Relaxed structures: Pm-3m NbIr3(100) on P-3m1 ZrSe2(0001)

5 cells of NbIr3(100) on 6 of ZrSe2(0001), with [010] along [11-20]; the film is strained by +1.5% and −2.4% in the plane and +0.5% along its normal. The learned potential PET-MAD placed the film on the substrate, for up to three pairs of terminations. DFT then relaxed up to 6 Å on each side of the interface, with the rest of the substrate held and the rest of the film rigid, and the same atoms of each slab alone.

The interface (45 Ir, 15 Nb, 48 Se and 24 Zr atoms), relaxed in r2SCAN+rVV10:
132
Lattice="3.7959 0 0 0 19.7241 0 0 0 48" pbc="T T F"
Se 1.899 1.095 7.214
Se 0.001 4.383 7.214
Se 1.899 7.67 7.214
Se 0.001 10.957 7.214
Se 1.899 14.245 7.214
Se 0.001 17.532 7.214
Zr 1.893 3.279 8.776
Zr 3.791 6.566 8.776
Zr 1.893 9.853 8.776
Zr 3.791 13.141 8.776
Zr 1.893 16.428 8.776
Zr 3.791 19.715 8.776
Se 3.794 2.193 10.334
Se 1.897 5.48 10.334
Se 3.794 8.768 10.334
Se 1.897 12.055 10.334
Se 3.794 15.342 10.334
Se 1.897 18.63 10.334
Se 1.898 1.096 13.352
Se 0 4.383 13.352
Se 1.898 7.671 13.352
Se 0 10.958 13.352
Se 1.898 14.245 13.352
Se 0 17.532 13.352
Zr 0 0 14.92
Zr 1.898 3.287 14.92
Zr 0 6.575 14.92
Zr 1.898 9.862 14.92
Zr 0 13.149 14.92
Zr 1.898 16.437 14.92
Se 0 2.192 16.487
Se 1.898 5.479 16.487
Se 0 8.766 16.487
Se 1.898 12.054 16.487
Se 0 15.341 16.487
Se 1.898 18.628 16.487
Se 1.898 1.096 19.545
Se 0 4.383 19.545
Se 1.898 7.671 19.545
Se 0 10.958 19.545
Se 1.898 14.245 19.545
Se 0 17.532 19.545
Zr 0 0 21.112
Zr 1.898 3.287 21.112
Zr 0 6.575 21.112
Zr 1.898 9.862 21.112
Zr 0 13.149 21.112
Zr 1.898 16.437 21.112
Se 0 2.192 22.68
Se 1.898 5.479 22.68
Se 0 8.766 22.68
Se 1.898 12.054 22.68
Se 0 15.341 22.68
Se 1.898 18.628 22.68
Se 1.989 1.185 25.464
Se 0.084 17.546 25.506
Se 0.032 4.268 25.703
Se 1.747 7.415 25.776
Se 3.591 10.997 26.022
Se 1.799 14.095 26.418
Zr 0.093 0.164 26.969
Zr 1.681 9.62 27.136
Zr 1.996 16.599 27.056
Zr 1.948 3.209 27.279
Zr 3.599 6.289 27.348
Zr 3.691 13.444 28.297
Se 2.001 18.788 28.556
Se 0.113 2.018 28.925
Se 3.654 8.58 28.913
Se 1.671 5.228 29.039
Se 1.74 11.702 29
Se 0.05 15.999 29.016
Nb 2.507 3.037 31.146
Ir 0.612 12.902 31.054
Ir 0.579 1.036 31.198
Nb 2.538 6.945 31.161
Ir 0.618 8.898 31.241
Nb 2.507 14.87 31.157
Ir 0.58 16.875 31.228
Nb 2.452 18.811 31.165
Ir 0.612 4.998 31.257
Nb 2.54 10.833 31.262
Ir 2.534 12.863 33.013
Ir 0.602 14.832 33.037
Ir 2.484 1.07 33.068
Ir 0.598 3.017 33.083
Ir 2.522 4.989 33.093
Ir 0.617 6.952 33.11
Ir 2.504 8.908 33.111
Ir 0.634 10.905 33.083
Ir 2.488 16.809 33.086
Ir 0.588 18.807 33.09
Ir 0.618 12.879 35.035
Ir 0.602 1.046 35.06
Nb 2.506 3.009 35.105
Ir 0.608 4.979 35.064
Nb 2.511 6.949 35.119
Ir 0.612 8.927 35.072
Nb 2.512 10.905 35.109
Nb 2.507 14.845 35.093
Ir 0.604 16.811 35.055
Nb 2.495 18.793 35.1
Ir 2.506 1.038 37.001
Ir 0.608 3.011 36.989
Ir 2.506 4.983 37.001
Ir 0.608 6.956 36.989
Ir 2.506 8.928 37.001
Ir 0.608 10.901 36.989
Ir 2.506 12.872 37.001
Ir 0.608 14.846 36.989
Ir 2.506 16.817 37.001
Ir 0.608 18.791 36.989
Ir 0.609 1.038 38.977
Nb 2.509 3.014 39.031
Ir 0.609 4.983 38.977
Nb 2.509 6.959 39.031
Ir 0.609 8.928 38.977
Nb 2.509 10.904 39.031
Ir 0.609 12.873 38.977
Nb 2.509 14.848 39.031
Ir 0.609 16.818 38.977
Nb 2.509 18.793 39.031
Ir 2.509 1.04 40.818
Ir 0.613 3.01 40.803
Ir 2.509 4.984 40.818
Ir 0.613 6.955 40.803
Ir 2.509 8.929 40.818
Ir 0.613 10.9 40.803
Ir 2.509 12.874 40.818
Ir 0.613 14.845 40.803
Ir 2.509 16.819 40.818
Ir 0.613 18.789 40.803

The strained slab of Pm-3m NbIr3(100) alone (45 Ir and 15 Nb atoms), relaxed in r2SCAN+rVV10:
60
Lattice="3.7959 0 0 0 19.7241 0 0 0 23.04" pbc="T T F"
Ir 0.615 1.028 6.75
Nb 2.513 3.001 6.688
Ir 0.615 4.973 6.75
Nb 2.513 6.946 6.688
Ir 0.615 8.918 6.75
Nb 2.513 10.891 6.688
Ir 0.615 12.863 6.75
Nb 2.513 14.836 6.688
Ir 0.615 16.807 6.75
Nb 2.513 18.78 6.688
Ir 2.514 1.028 8.604
Ir 0.616 3.001 8.615
Ir 2.514 4.973 8.604
Ir 0.616 6.946 8.615
Ir 2.514 8.918 8.604
Ir 0.616 10.89 8.615
Ir 2.514 12.862 8.604
Ir 0.616 14.835 8.615
Ir 2.514 16.807 8.604
Ir 0.616 18.78 8.615
Ir 0.616 1.028 10.581
Nb 2.513 3.001 10.6
Ir 0.616 4.973 10.581
Nb 2.513 6.946 10.6
Ir 0.616 8.918 10.581
Nb 2.513 10.89 10.6
Ir 0.616 12.863 10.581
Nb 2.513 14.835 10.6
Ir 0.616 16.808 10.581
Nb 2.513 18.78 10.6
Ir 2.514 1.027 12.513
Ir 0.615 3.001 12.502
Ir 2.514 4.972 12.513
Ir 0.615 6.946 12.502
Ir 2.514 8.917 12.513
Ir 0.615 10.891 12.502
Ir 2.514 12.862 12.513
Ir 0.615 14.835 12.502
Ir 2.514 16.807 12.513
Ir 0.615 18.78 12.502
Ir 0.616 1.028 14.489
Nb 2.516 3.004 14.543
Ir 0.616 4.973 14.489
Nb 2.516 6.948 14.543
Ir 0.616 8.918 14.489
Nb 2.516 10.893 14.543
Ir 0.616 12.862 14.489
Nb 2.516 14.838 14.543
Ir 0.616 16.807 14.489
Nb 2.516 18.783 14.543
Ir 2.517 1.029 16.331
Ir 0.62 3 16.316
Ir 2.517 4.974 16.331
Ir 0.62 6.945 16.316
Ir 2.517 8.919 16.331
Ir 0.62 10.889 16.316
Ir 2.517 12.864 16.331
Ir 0.62 14.834 16.316
Ir 2.517 16.808 16.331
Ir 0.62 18.779 16.316

The interface (45 Ir, 15 Nb, 48 Se and 24 Zr atoms), relaxed in r2SCAN+rVV10:
132
Lattice="3.7959 0 0 0 19.7241 0 0 0 48" pbc="T T F"
Se 1.899 1.095 7.266
Se 0.001 4.383 7.266
Se 1.899 7.67 7.266
Se 0.001 10.957 7.266
Se 1.899 14.245 7.266
Se 0.001 17.532 7.266
Zr 1.893 3.279 8.828
Zr 3.791 6.566 8.828
Zr 1.893 9.853 8.828
Zr 3.791 13.141 8.828
Zr 1.893 16.428 8.828
Zr 3.791 19.715 8.828
Se 3.794 2.193 10.386
Se 1.897 5.48 10.386
Se 3.794 8.768 10.386
Se 1.897 12.055 10.386
Se 3.794 15.342 10.386
Se 1.897 18.63 10.386
Se 1.898 1.096 13.404
Se 0 4.383 13.404
Se 1.898 7.671 13.404
Se 0 10.958 13.404
Se 1.898 14.245 13.404
Se 0 17.532 13.404
Zr 0 0 14.972
Zr 1.898 3.287 14.972
Zr 0 6.575 14.972
Zr 1.898 9.862 14.972
Zr 0 13.149 14.972
Zr 1.898 16.437 14.972
Se 0 2.192 16.539
Se 1.898 5.479 16.539
Se 0 8.766 16.539
Se 1.898 12.054 16.539
Se 0 15.341 16.539
Se 1.898 18.628 16.539
Se 1.898 1.096 19.597
Se 0 4.383 19.597
Se 1.898 7.671 19.597
Se 0 10.958 19.597
Se 1.898 14.245 19.597
Se 0 17.532 19.597
Zr 0 0 21.164
Zr 1.898 3.287 21.164
Zr 0 6.575 21.164
Zr 1.898 9.862 21.164
Zr 0 13.149 21.164
Zr 1.898 16.437 21.164
Se 0 2.192 22.732
Se 1.898 5.479 22.732
Se 0 8.766 22.732
Se 1.898 12.054 22.732
Se 0 15.341 22.732
Se 1.898 18.628 22.732
Se 1.862 1.153 25.603
Se 0.044 4.499 25.62
Se 0.045 10.843 25.641
Se 1.941 7.587 25.761
Se 2.017 14.476 25.943
Se 0.066 17.423 26.392
Zr 0.107 13.065 27.04
Zr 1.933 3.434 27.134
Zr 3.758 0.186 27.154
Zr 1.93 9.763 27.223
Zr 0.005 6.557 27.383
Zr 1.986 16.646 28.221
Se 0.083 2.352 28.741
Se 2.072 11.99 28.724
Se 1.918 5.391 28.932
Se 3.794 8.82 28.94
Se 0.129 14.946 29.037
Se 1.769 19.144 29.001
Ir 0.819 17.883 31.047
Ir 2.715 0.162 31.146
Ir 0.745 2.143 31.149
Ir 2.687 4.125 31.132
Ir 0.803 6.09 31.13
Ir 2.664 8.048 31.14
Ir 0.753 10.031 31.129
Ir 2.655 11.971 31.139
Ir 2.649 15.929 31.055
Ir 0.753 13.895 31.175
Nb 2.671 2.139 32.928
Nb 2.68 6.061 32.926
Nb 2.675 9.994 32.928
Nb 2.67 13.948 32.946
Nb 2.687 17.899 32.884
Ir 0.783 0.173 33.001
Ir 0.777 4.095 33.015
Ir 0.797 8.021 33.013
Ir 0.758 11.972 33.013
Ir 0.804 15.955 32.968
Ir 0.784 17.904 34.948
Ir 2.687 0.146 34.972
Ir 0.785 2.123 34.969
Ir 2.677 4.097 34.977
Ir 0.782 6.064 34.966
Ir 2.681 8.041 34.972
Ir 0.779 10.004 34.974
Ir 2.674 11.982 34.979
Ir 0.782 13.962 34.97
Ir 2.683 15.929 34.956
Ir 0.782 0.148 36.906
Nb 2.682 2.122 36.859
Ir 0.782 4.093 36.906
Nb 2.682 6.067 36.859
Ir 0.782 8.038 36.906
Nb 2.682 10.012 36.859
Ir 0.782 11.983 36.906
Nb 2.682 13.957 36.859
Ir 0.782 15.928 36.906
Nb 2.682 17.901 36.859
Ir 2.682 0.145 38.877
Ir 0.784 2.121 38.867
Ir 2.682 4.09 38.877
Ir 0.784 6.066 38.867
Ir 2.682 8.035 38.877
Ir 0.784 10.011 38.867
Ir 2.682 11.979 38.877
Ir 0.784 13.956 38.867
Ir 2.682 15.924 38.877
Ir 0.784 17.901 38.867
Ir 0.785 0.146 40.754
Nb 2.685 2.12 40.776
Ir 0.785 4.091 40.754
Nb 2.685 6.065 40.776
Ir 0.785 8.035 40.754
Nb 2.685 10.01 40.776
Ir 0.785 11.98 40.754
Nb 2.685 13.955 40.776
Ir 0.785 15.925 40.754
Nb 2.685 17.9 40.776

The strained slab of Pm-3m NbIr3(100) alone (45 Ir and 15 Nb atoms), relaxed in r2SCAN+rVV10:
60
Lattice="3.7959 0 0 0 19.7241 0 0 0 23.04" pbc="T T F"
Ir 2.707 0.167 6.705
Ir 0.809 2.139 6.709
Ir 2.707 4.111 6.705
Ir 0.809 6.084 6.709
Ir 2.707 8.056 6.705
Ir 0.809 10.028 6.709
Ir 2.707 12.001 6.705
Ir 0.809 13.973 6.709
Ir 2.707 15.946 6.705
Ir 0.809 17.918 6.709
Nb 2.707 2.139 8.464
Nb 2.707 6.084 8.464
Nb 2.707 10.029 8.464
Nb 2.707 13.973 8.464
Nb 2.707 17.918 8.464
Ir 0.809 0.167 8.576
Ir 0.809 4.111 8.576
Ir 0.809 8.056 8.576
Ir 0.809 12.001 8.576
Ir 0.809 15.946 8.576
Ir 2.707 0.166 10.526
Ir 0.809 2.139 10.524
Ir 2.707 4.111 10.526
Ir 0.809 6.083 10.524
Ir 2.707 8.056 10.526
Ir 0.809 10.028 10.524
Ir 2.707 12.001 10.526
Ir 0.809 13.973 10.524
Ir 2.707 15.946 10.526
Ir 0.809 17.918 10.524
Nb 2.708 2.14 12.418
Nb 2.708 6.085 12.418
Nb 2.708 10.029 12.418
Nb 2.708 13.974 12.418
Nb 2.708 17.919 12.418
Ir 0.808 0.166 12.465
Ir 0.808 4.111 12.465
Ir 0.808 8.056 12.465
Ir 0.808 12 12.465
Ir 0.808 15.945 12.465
Ir 2.708 0.163 14.435
Ir 0.81 2.139 14.426
Ir 2.708 4.107 14.435
Ir 0.81 6.084 14.426
Ir 2.708 8.052 14.435
Ir 0.81 10.028 14.426
Ir 2.708 11.997 14.435
Ir 0.81 13.973 14.426
Ir 2.708 15.942 14.435
Ir 0.81 17.918 14.426
Ir 0.811 0.163 16.313
Nb 2.712 2.138 16.334
Ir 0.811 4.108 16.313
Nb 2.712 6.083 16.334
Ir 0.811 8.053 16.313
Nb 2.712 10.028 16.334
Ir 0.811 11.998 16.313
Nb 2.712 13.973 16.334
Ir 0.811 15.943 16.313
Nb 2.712 17.917 16.334
